Relaxed structures from a DFT study of Ag on Rh's site at the 1/2⟨110⟩ 60° dislocation in Rh (Fm-3m)

They can include metastable forms and reference structures, such as a clean host or a free molecule. Learned potentials proposed many of the starting structures, and made any amorphous part.

The defect in the dipole's cell (AgRh629), relaxed in PBEsol with the first 420 atoms held:
630
Lattice="40.6923 0 -0.6684 1.2043 26.2167 0.6924 0 0 8.0214" pbc="T T T"
Rh 19.523 1.009 -0.283
Rh 39.639 9.877 -0.299
Rh 21.156 3.115 -0.21
Rh 22.783 5.244 -0.15
Rh 38.204 7.618 -0.202
Rh 35.098 9.699 -0.171
Rh 27.461 5.187 -0.125
Rh 32.133 5.243 -0.098
Rh 36.815 5.379 -0.078
Rh 24.398 7.395 -0.107
Rh 29.011 7.377 -0.102
Rh 19.806 7.525 -0.113
Rh 33.62 7.463 -0.122
Rh 25.966 9.565 -0.075
Rh 30.534 9.587 -0.102
Rh 21.406 9.667 -0.066
Rh 40.088 3.338 0.003
Rh 22.964 11.813 -0.026
Rh 24.514 13.964 0.006
Rh 2.021 7.829 0.24
Rh 22.22 22.829 0.285
Rh 0.868 5.543 0.703
Rh 2.701 1.299 0.774
Rh 7.524 1.367 0.937
Rh 4.237 3.482 0.891
Rh 17.13 1.117 1.041
Rh 12.33 1.321 1.006
Rh 9.119 3.534 1.036
Rh 40.47 7.722 1.049
Rh 21.91 0.917 1.071
Rh 23.523 3.05 1.142
Rh 18.78 3.206 1.115
Rh 13.991 3.427 1.091
Rh 5.761 5.64 1.101
Rh 37.373 9.78 1.11
Rh 25.124 5.201 1.198
Rh 29.797 5.202 1.227
Rh 20.435 5.313 1.179
Rh 34.471 5.305 1.249
Rh 15.682 5.508 1.171
Rh 10.679 5.668 1.161
Rh 22.096 7.448 1.227
Rh 26.704 7.371 1.234
Rh 31.317 7.41 1.23
Rh 35.918 7.533 1.186
Rh 17.535 7.624 1.223
Rh 13.092 7.872 1.235
Rh 32.817 9.634 1.207
Rh 39.172 5.462 1.281
Rh 8.712 7.89 1.279
Rh 23.683 9.601 1.267
Rh 28.251 9.561 1.252
Rh 19.139 9.757 1.275
Rh 14.644 9.988 1.295
Rh 10.167 10.113 1.344
Rh 25.233 11.763 1.299
Rh 20.701 11.896 1.32
Rh 16.198 12.118 1.341
Rh 4.257 7.856 1.431
Rh 5.706 10.07 1.444
Rh 7.198 12.293 1.428
Rh 11.697 12.292 1.371
Rh 22.263 14.033 1.359
Rh 17.765 14.255 1.383
Rh 13.247 14.443 1.402
Rh 8.709 14.504 1.432
Rh 19.325 16.389 1.43
Rh 14.805 16.59 1.442
Rh 2.382 25.305 1.436
Rh 2.685 12.212 1.54
Rh 4.172 14.444 1.496
Rh 5.676 16.668 1.478
Rh 10.244 16.691 1.451
Rh 20.916 18.511 1.486
Rh 16.405 18.732 1.489
Rh 7.199 18.879 1.478
Rh 11.812 18.861 1.483
Rh 18.137 20.854 1.539
Rh 4.077 21.012 1.474
Rh 13.427 21.012 1.526
Rh 8.749 21.069 1.501
Rh 5.6 23.218 1.488
Rh 7.151 25.407 1.544
Rh 1.209 9.975 1.613
Rh 19.818 22.943 1.608
Rh 15.054 23.141 1.586
Rh 10.326 23.24 1.551
Rh 11.919 25.398 1.622
Rh 21.478 25.03 1.687
Rh 16.687 25.248 1.658
Rh 0.304 1.219 2.051
Rh 1.797 3.434 2.077
Rh 5.11 1.342 2.204
Rh 9.931 1.367 2.315
Rh 6.673 3.512 2.323
Rh 3.327 5.594 2.303
Rh 41.111 12.137 2.288
Rh 19.523 1.009 2.391
Rh 14.732 1.227 2.363
Rh 16.392 3.313 2.441
Rh 11.568 3.517 2.406
Rh 39.639 9.877 2.374
Rh 21.156 3.115 2.464
Rh 22.783 5.244 2.524
Rh 27.461 5.187 2.549
Rh 18.073 5.403 2.511
Rh 13.223 5.612 2.504
Rh 8.193 5.663 2.482
Rh 38.204 7.618 2.472
Rh 35.098 9.699 2.502
Rh 32.133 5.243 2.576
Rh 36.815 5.379 2.596
Rh 24.398 7.395 2.567
Rh 29.011 7.377 2.572
Rh 19.806 7.525 2.561
Rh 33.62 7.463 2.552
Rh 15.296 7.746 2.563
Rh 10.905 7.923 2.589
Rh 25.966 9.565 2.599
Rh 30.534 9.587 2.572
Rh 21.406 9.667 2.608
Rh 16.886 9.868 2.619
Rh 22.964 11.813 2.648
Rh 40.088 3.338 2.677
Rh 6.492 7.859 2.666
Rh 7.936 10.096 2.723
Rh 12.404 10.082 2.652
Rh 18.446 12.002 2.666
Rh 13.949 12.223 2.691
Rh 9.446 12.31 2.731
Rh 24.514 13.964 2.68
Rh 20.013 14.139 2.709
Rh 15.511 14.36 2.73
Rh 4.946 12.263 2.812
Rh 6.442 14.485 2.795
Rh 10.978 14.492 2.751
Rh 21.568 16.268 2.755
Rh 17.072 16.499 2.775
Rh 3.393 16.621 2.843
Rh 7.96 16.694 2.798
Rh 12.528 16.655 2.783
Rh 18.676 18.633 2.826
Rh 4.893 18.845 2.82
Rh 14.114 18.809 2.823
Rh 9.506 18.885 2.816
Rh 6.413 21.054 2.822
Rh 3.238 23.165 2.794
Rh 4.764 25.371 2.82
Rh 2.021 7.829 2.913
Rh 3.464 10.04 2.855
Rh 1.901 14.385 2.884
Rh 20.527 20.749 2.879
Rh 15.775 20.943 2.871
Rh 11.086 21.055 2.852
Rh 17.43 23.051 2.935
Rh 7.963 23.243 2.859
Rh 12.687 23.206 2.908
Rh 9.538 25.418 2.928
Rh 22.22 22.829 2.959
Rh 19.08 25.14 3.009
Rh 14.3 25.339 2.979
Rh 2.701 1.299 3.447
Rh 0.868 5.543 3.376
Rh 7.524 1.367 3.611
Rh 4.237 3.482 3.565
Rh 21.91 0.917 3.744
Rh 17.13 1.117 3.714
Rh 12.33 1.321 3.679
Rh 9.119 3.534 3.71
Rh 40.47 7.722 3.722
Rh 23.523 3.05 3.816
Rh 18.78 3.206 3.788
Rh 13.991 3.427 3.765
Rh 15.682 5.508 3.845
Rh 5.761 5.64 3.775
Rh 10.679 5.668 3.835
Rh 37.373 9.78 3.784
Rh 25.124 5.201 3.871
Rh 29.797 5.202 3.901
Rh 20.435 5.313 3.852
Rh 34.471 5.305 3.923
Rh 22.096 7.448 3.901
Rh 26.704 7.371 3.908
Rh 31.317 7.41 3.904
Rh 35.918 7.533 3.86
Rh 17.535 7.624 3.897
Rh 13.092 7.872 3.909
Rh 23.683 9.601 3.941
Rh 28.251 9.561 3.926
Rh 32.817 9.634 3.881
Rh 19.139 9.757 3.949
Rh 39.172 5.462 3.955
Rh 8.712 7.89 3.953
Rh 14.644 9.988 3.969
Rh 10.167 10.113 4.018
Rh 25.233 11.763 3.972
Rh 20.7 11.896 3.994
Rh 16.198 12.118 4.015
Rh 11.697 12.292 4.044
Rh 22.263 14.033 4.033
Rh 4.257 7.856 4.105
Rh 5.706 10.07 4.117
Rh 7.198 12.293 4.102
Rh 17.765 14.255 4.057
Rh 13.247 14.443 4.076
Rh 8.709 14.504 4.106
Rh 19.325 16.389 4.104
Rh 14.805 16.59 4.116
Rh 10.244 16.691 4.125
Rh 4.077 21.012 4.148
Rh 2.382 25.305 4.11
Rh 2.685 12.212 4.213
Rh 4.172 14.444 4.17
Rh 5.676 16.668 4.152
Rh 20.916 18.511 4.16
Rh 16.405 18.732 4.162
Rh 7.199 18.879 4.152
Rh 11.812 18.861 4.156
Rh 18.137 20.854 4.213
Rh 13.427 21.012 4.2
Rh 8.749 21.069 4.175
Rh 5.6 23.218 4.161
Rh 10.326 23.24 4.225
Rh 7.151 25.407 4.217
Rh 1.209 9.975 4.286
Rh 19.818 22.943 4.282
Rh 15.054 23.141 4.26
Rh 16.687 25.248 4.332
Rh 11.919 25.398 4.295
Rh 21.478 25.03 4.36
Rh 0.304 1.219 4.725
Rh 1.797 3.434 4.751
Rh 5.11 1.342 4.877
Rh 14.732 1.227 5.036
Rh 9.931 1.367 4.989
Rh 6.672 3.512 4.996
Rh 3.327 5.594 4.977
Rh 39.639 9.877 5.048
Rh 41.111 12.137 4.962
Rh 19.523 1.009 5.065
Rh 21.156 3.115 5.138
Rh 16.392 3.313 5.115
Rh 11.568 3.517 5.079
Rh 38.204 7.618 5.146
Rh 22.783 5.244 5.198
Rh 27.461 5.187 5.223
Rh 32.133 5.243 5.25
Rh 18.073 5.403 5.184
Rh 13.223 5.612 5.177
Rh 8.193 5.663 5.156
Rh 24.398 7.395 5.241
Rh 29.011 7.377 5.246
Rh 19.806 7.525 5.234
Rh 33.62 7.463 5.226
Rh 15.296 7.746 5.237
Rh 30.534 9.587 5.246
Rh 35.098 9.699 5.176
Rh 40.088 3.338 5.35
Rh 36.815 5.379 5.27
Rh 6.492 7.859 5.34
Rh 10.905 7.923 5.263
Rh 25.966 9.565 5.272
Rh 21.406 9.667 5.282
Rh 16.886 9.868 5.293
Rh 12.404 10.082 5.325
Rh 22.964 11.813 5.321
Rh 18.446 12.002 5.34
Rh 7.936 10.096 5.397
Rh 13.949 12.223 5.365
Rh 9.446 12.31 5.404
Rh 24.514 13.964 5.353
Rh 20.013 14.139 5.382
Rh 15.511 14.36 5.403
Rh 10.978 14.492 5.425
Rh 21.568 16.268 5.429
Rh 17.072 16.499 5.448
Rh 3.464 10.04 5.529
Rh 4.946 12.263 5.486
Rh 6.442 14.485 5.469
Rh 3.393 16.621 5.517
Rh 7.96 16.694 5.472
Rh 12.528 16.655 5.456
Rh 18.676 18.633 5.5
Rh 4.893 18.845 5.494
Rh 14.114 18.809 5.497
Rh 9.506 18.885 5.49
Rh 15.775 20.943 5.544
Rh 6.413 21.054 5.496
Rh 11.086 21.055 5.526
Rh 3.238 23.165 5.468
Rh 7.963 23.243 5.533
Rh 4.764 25.371 5.494
Rh 2.021 7.829 5.587
Rh 1.901 14.385 5.557
Rh 20.527 20.749 5.552
Rh 22.22 22.829 5.633
Rh 17.43 23.051 5.608
Rh 12.687 23.206 5.582
Rh 9.538 25.418 5.602
Rh 19.08 25.14 5.682
Rh 14.3 25.339 5.653
Rh 0.868 5.543 6.05
Rh 2.701 1.299 6.121
Rh 4.237 3.482 6.239
Rh 7.524 1.367 6.284
Rh 21.91 0.917 6.418
Rh 17.13 1.117 6.388
Rh 12.33 1.321 6.353
Rh 13.991 3.427 6.438
Rh 9.119 3.534 6.383
Rh 5.761 5.64 6.449
Rh 40.47 7.722 6.396
Rh 23.523 3.05 6.489
Rh 18.78 3.206 6.462
Rh 25.124 5.201 6.545
Rh 20.435 5.313 6.526
Rh 15.682 5.508 6.518
Rh 10.679 5.668 6.509
Rh 35.918 7.533 6.533
Rh 37.373 9.78 6.457
Rh 29.797 5.202 6.575
Rh 34.471 5.305 6.596
Rh 39.172 5.462 6.629
Rh 22.096 7.448 6.574
Rh 26.704 7.371 6.581
Rh 31.317 7.41 6.577
Rh 17.535 7.624 6.571
Rh 8.712 7.89 6.627
Rh 13.092 7.872 6.583
Rh 23.683 9.601 6.614
Rh 28.251 9.561 6.599
Rh 32.817 9.634 6.554
Rh 19.139 9.757 6.622
Rh 14.644 9.988 6.643
Rh 25.233 11.763 6.646
Rh 10.167 10.113 6.691
Rh 20.701 11.896 6.667
Rh 16.198 12.118 6.689
Rh 11.697 12.292 6.718
Rh 22.263 14.033 6.706
Rh 17.765 14.255 6.731
Rh 4.257 7.856 6.778
Rh 5.706 10.071 6.791
Rh 7.198 12.293 6.775
Rh 4.172 14.444 6.843
Rh 13.247 14.443 6.75
Rh 8.709 14.504 6.78
Rh 19.325 16.389 6.778
Rh 14.805 16.59 6.79
Rh 5.676 16.668 6.826
Rh 10.244 16.691 6.799
Rh 20.916 18.511 6.834
Rh 16.405 18.732 6.836
Rh 7.199 18.879 6.826
Rh 11.812 18.861 6.83
Rh 4.077 21.012 6.821
Rh 8.749 21.069 6.848
Rh 5.6 23.218 6.835
Rh 2.382 25.305 6.784
Rh 2.685 12.212 6.887
Rh 18.137 20.854 6.886
Rh 13.427 21.012 6.874
Rh 15.054 23.141 6.934
Rh 10.326 23.24 6.898
Rh 7.151 25.407 6.891
Rh 1.209 9.975 6.96
Rh 19.818 22.943 6.956
Rh 21.478 25.03 7.035
Rh 16.687 25.248 7.006
Rh 11.919 25.398 6.969
Rh 0.304 1.219 7.398
Rh 1.797 3.434 7.424
Rh 5.11 1.342 7.551
Rh 41.111 12.137 7.635
Rh 14.732 1.227 7.71
Rh 9.931 1.367 7.662
Rh 6.672 3.512 7.67
Rh 3.327 5.594 7.651
Rh 16.392 3.313 7.788
Rh 11.568 3.517 7.753
Rh 8.193 5.663 7.829
Rh 18.073 5.403 7.858
Rh 13.223 5.612 7.851
Rh 15.296 7.746 7.911
Rh 10.905 7.924 7.936
Rh 6.492 7.859 8.014
Rh 16.886 9.868 7.967
Rh 12.404 10.082 7.999
Rh 18.446 12.002 8.014
Rh 13.949 12.223 8.038
Rh 7.936 10.096 8.07
Rh 9.446 12.31 8.078
Rh 20.013 14.139 8.057
Rh 15.511 14.36 8.078
Rh 6.442 14.485 8.143
Rh 10.978 14.492 8.1
Rh 21.568 16.268 8.102
Rh 17.072 16.499 8.123
Rh 7.96 16.694 8.146
Rh 12.528 16.655 8.131
Rh 3.238 23.165 8.142
Rh 3.464 10.04 8.202
Rh 4.946 12.263 8.16
Rh 1.901 14.385 8.232
Rh 3.393 16.621 8.191
Rh 18.676 18.633 8.174
Rh 4.893 18.845 8.168
Rh 14.114 18.809 8.171
Rh 9.506 18.885 8.164
Rh 20.527 20.749 8.227
Rh 15.775 20.943 8.219
Rh 6.413 21.054 8.171
Rh 11.086 21.055 8.2
Rh 7.963 23.243 8.207
Rh 4.764 25.371 8.168
Rh 17.43 23.051 8.283
Rh 12.687 23.206 8.256
Rh 14.3 25.339 8.327
Rh 9.538 25.418 8.276
Rh 19.08 25.14 8.357
Rh 24.289 0.86 -0.247
Rh 29.056 0.851 -0.165
Rh 25.884 3.017 -0.175
Rh 36.58 11.948 -0.236
Rh 33.527 14.039 -0.168
Rh 33.828 0.951 -0.053
Rh 30.61 3.036 -0.108
Rh 35.337 3.163 -0.054
Rh 27.501 11.748 -0.057
Rh 32.039 11.808 -0.122
Rh 29.014 13.961 -0.054
Rh 38.602 1.127 0.009
Rh 26.042 16.14 0.031
Rh 23.12 18.384 0.14
Rh 27.495 18.363 0.095
Rh 25.516 20.587 0.212
Rh 30.389 20.61 0.26
Rh 27.081 22.723 0.337
Rh 23.878 24.935 0.37
Rh 28.678 24.892 0.436
Rh 31.944 22.795 0.504
Rh 33.51 24.952 0.617
Rh 35.408 20.702 0.749
Rh 36.829 22.922 0.722
Rh 38.311 25.136 0.708
Rh 40.098 20.877 0.795
Rh 41.569 23.093 0.768
Rh 40.325 14.306 0.941
Rh 38.699 18.637 0.905
Rh 38.846 12.043 1.029
Rh 37.265 16.379 1
Rh 26.669 0.842 1.12
Rh 35.794 14.116 1.09
Rh 34.18 18.436 1.104
Rh 31.449 0.883 1.238
Rh 28.246 3.014 1.192
Rh 34.311 11.869 1.164
Rh 31.266 13.985 1.235
Rh 32.747 16.201 1.194
Rh 36.212 1.035 1.317
Rh 32.972 3.09 1.259
Rh 37.709 3.247 1.307
Rh 29.768 11.769 1.253
Rh 26.764 13.943 1.318
Rh 28.272 16.156 1.324
Rh 23.806 16.173 1.398
Rh 29.713 18.392 1.381
Rh 1.113 16.555 1.547
Rh 25.305 18.33 1.459
Rh 2.591 18.791 1.498
Rh 22.981 20.643 1.546
Rh 28.001 20.592 1.567
Rh 24.637 22.738 1.644
Rh 29.524 22.744 1.723
Rh 26.274 24.891 1.733
Rh 32.91 20.668 1.79
Rh 31.093 24.916 1.848
Rh 34.424 22.817 1.998
Rh 35.91 25.037 2.01
Rh 37.752 20.794 2.125
Rh 39.201 23.012 2.084
Rh 40.694 25.224 2.074
Rh 40.987 18.722 2.194
Rh 38.059 14.21 2.347
Rh 39.53 16.474 2.268
Rh 36.427 18.54 2.316
Rh 24.289 0.86 2.428
Rh 36.58 11.946 2.437
Rh 35.003 16.282 2.426
Rh 29.062 0.843 2.508
Rh 25.885 3.017 2.499
Rh 33.527 14.039 2.507
Rh 33.829 0.948 2.621
Rh 30.609 3.037 2.565
Rh 35.337 3.163 2.62
Rh 27.502 11.75 2.617
Rh 32.039 11.809 2.553
Rh 29.013 13.96 2.621
Rh 30.504 16.179 2.603
Rh 31.954 18.393 2.596
Rh 38.601 1.125 2.683
Rh 26.043 16.14 2.705
Rh 23.12 18.384 2.814
Rh 27.497 18.359 2.767
Rh 1.744 20.95 2.805
Rh 25.539 20.587 2.886
Rh 30.45 20.612 2.93
Rh 27.083 22.729 3.011
Rh 23.878 24.936 3.044
Rh 28.677 24.894 3.108
Rh 31.967 22.773 3.164
Rh 33.512 24.951 3.293
Rh 35.364 20.704 3.405
Rh 36.819 22.919 3.394
Rh 41.57 23.092 3.442
Rh 38.304 25.133 3.382
Rh 40.09 20.876 3.468
Rh 40.325 14.306 3.614
Rh 38.7 18.635 3.577
Rh 38.846 12.043 3.703
Rh 37.266 16.376 3.671
Rh 26.67 0.841 3.794
Rh 34.311 11.868 3.837
Rh 35.793 14.119 3.763
Rh 34.184 18.422 3.792
Rh 31.449 0.883 3.912
Rh 28.246 3.014 3.865
Rh 32.972 3.09 3.932
Rh 29.769 11.769 3.927
Rh 31.265 13.988 3.909
Rh 32.744 16.211 3.863
Rh 36.21 1.033 3.989
Rh 37.708 3.247 3.981
Rh 26.764 13.943 3.992
Rh 28.274 16.157 3.998
Rh 29.718 18.395 4.049
Rh 23.807 16.173 4.072
Rh 25.304 18.331 4.133
Rh 1.112 16.555 4.221
Rh 2.591 18.791 4.172
Rh 22.982 20.643 4.218
Rh 27.997 20.593 4.232
Rh 24.637 22.739 4.317
Rh 32.868 20.652 4.401
Rh 29.522 22.748 4.39
Rh 26.275 24.891 4.407
Rh 31.088 24.922 4.518
Rh 34.408 22.799 4.69
Rh 35.902 25.031 4.683
Rh 40.694 25.223 4.747
Rh 37.752 20.794 4.793
Rh 39.203 23.013 4.756
Rh 39.53 16.474 4.943
Rh 40.986 18.721 4.868
Rh 38.059 14.211 5.022
Rh 36.435 18.533 4.985
Rh 24.289 0.86 5.101
Rh 36.58 11.948 5.111
Rh 35.007 16.269 5.096
Rh 29.056 0.853 5.182
Rh 25.884 3.017 5.173
Rh 30.61 3.037 5.239
Rh 32.039 11.809 5.226
Rh 33.527 14.038 5.18
Rh 33.827 0.949 5.293
Rh 35.337 3.162 5.294
Rh 27.501 11.75 5.291
Rh 29.012 13.96 5.294
Rh 30.504 16.18 5.276
Rh 31.945 18.399 5.286
Rh 38.601 1.126 5.357
Rh 26.043 16.14 5.378
Rh 27.497 18.362 5.439
Rh 23.119 18.384 5.488
Rh 1.743 20.95 5.478
Rh 25.519 20.588 5.562
Rh 30.391 20.611 5.597
Rh 27.081 22.724 5.684
Rh 23.878 24.936 5.717
Rh 31.927 22.804 5.814
Rh 28.678 24.892 5.784
Rh 33.508 24.945 5.968
Rh 35.428 20.694 6.077
Rh 40.099 20.877 6.141
Rh 36.828 22.923 6.066
Rh 41.57 23.093 6.115
Rh 38.31 25.135 6.054
Rh 40.325 14.306 6.288
Rh 37.265 16.378 6.349
Rh 38.701 18.638 6.252
Rh 38.846 12.043 6.377
Rh 35.794 14.115 6.437
Rh 34.21 18.384 6.438
Rh 26.671 0.839 6.468
Rh 28.247 3.013 6.539
Rh 34.311 11.868 6.511
Rh 32.745 16.212 6.536
Rh 31.445 0.882 6.585
Rh 32.972 3.089 6.606
Rh 29.768 11.769 6.601
Rh 31.266 13.985 6.581
Rh 36.209 1.031 6.663
Rh 37.71 3.248 6.655
Rh 26.764 13.943 6.666
Rh 23.807 16.173 6.745
Rh 28.271 16.157 6.671
Rh 29.713 18.395 6.729
Rh 25.306 18.33 6.806
Rh 2.591 18.791 6.846
Rh 1.113 16.555 6.894
Rh 22.985 20.644 6.893
Rh 28 20.592 6.91
Rh 24.639 22.741 6.991
Ag 32.91 20.649 7.112
Rh 29.533 22.746 7.068
Rh 26.274 24.891 7.081
Rh 31.097 24.915 7.196
Rh 34.465 22.846 7.355
Rh 39.203 23.012 7.431
Rh 35.918 25.042 7.358
Rh 40.695 25.224 7.421
Rh 40.986 18.721 7.543
Rh 37.756 20.795 7.472
Rh 39.53 16.474 7.616
Rh 38.059 14.212 7.696
Rh 36.429 18.544 7.664
Rh 35.004 16.274 7.779
Rh 30.501 16.168 7.949
Rh 31.934 18.346 7.965
Rh 1.743 20.95 8.153
